Relaxed surfaces of YSc2SbGe6Te12 (C2/m)

Miller indices refer to the conventional cell with roughly a = 7.3 Å, b = 12.6 Å, c = 14.5 Å, beta = 99.5°. A slab's termination, or an adsorbate's site, needn't be the most stable one. Unless it was free, the lattice is the bulk crystal's, which may come from another functional.

A (112) slab (18 Ge, 3 Sb, 6 Sc, 36 Te and 3 Y atoms), relaxed in r2SCAN+rVV10 with the first 41 atoms held:
66
Lattice="7.2884 0 0 1.1358 20.4466 0 0 0 31.7013" pbc="T T F"
Te 5.988 14.516 12.032
Ge 4.868 17.411 12.044
Sc 7.312 11.843 12.209
Te 1.109 9.162 12.436
Ge 2.368 6.158 12.472
Te 3.651 3.677 12.785
Te 7.238 18.557 13.067
Te 2.367 13.112 13.357
Ge 1.049 15.982 13.436
Sb 3.625 10.359 13.654
Ge 6.201 4.737 13.871
Te 4.883 7.607 13.95
Te 7.301 2.162 14.241
Te 3.599 17.042 14.522
Ge 4.882 14.561 14.835
Te 6.142 11.557 14.871
Sc 7.226 8.876 15.098
Ge 2.383 3.307 15.263
Te 1.262 6.203 15.275
Te 3.663 0.669 15.714
Y 6.026 18.326 15.851
Te 7.253 15.537 15.987
Te 2.366 10.003 16.427
Ge 1.246 12.898 16.438
Sc 3.69 7.33 16.603
Te 4.775 4.648 16.83
Ge 6.034 1.644 16.866
Te 1.165 19.61 17.179
Te 3.616 14.043 17.461
Te 6.033 8.598 17.751
Ge 4.715 11.468 17.83
Sb 7.291 5.846 18.048
Ge 2.579 0.223 18.266
Te 1.261 3.093 18.345
Te 4.814 18.095 18.635
Te 7.266 12.529 18.916
Ge 1.26 10.047 19.229
Te 2.52 7.043 19.265
Sc 3.604 4.362 19.492
Te 4.929 1.689 19.669
Ge 7.185 19.241 19.657
Te 2.045 1.289 8.687
Ge 8.246 20.157 8.824
Te 1.179 12.564 9.69
Ge 4.943 20.045 9.89
Te 5.701 1.512 10.216
Te 2.389 16.289 10.549
Sc 3.555 13.326 10.878
Ge 1.701 18.767 10.921
Te 4.83 10.767 11.013
Y 1.156 2.355 11.414
Te 7.331 5.147 11.355
Te 3.64 20.067 12.296
Te 1.231 16.597 19.983
Te 3.634 11.004 20.314
Y 2.429 13.786 20.336
Te 6.03 5.424 20.738
Sc 7.45 2.962 20.854
Te 0.995 0.246 21.39
Te 4.889 15.013 21.476
Ge 3.31 17.205 21.666
Sb 3.385 1.423 22.145
Te 2.437 4.046 22.223
Ge 8.117 16.266 22.68
Te 1.118 13.605 23.026
Ge 3.247 15.179 23.633
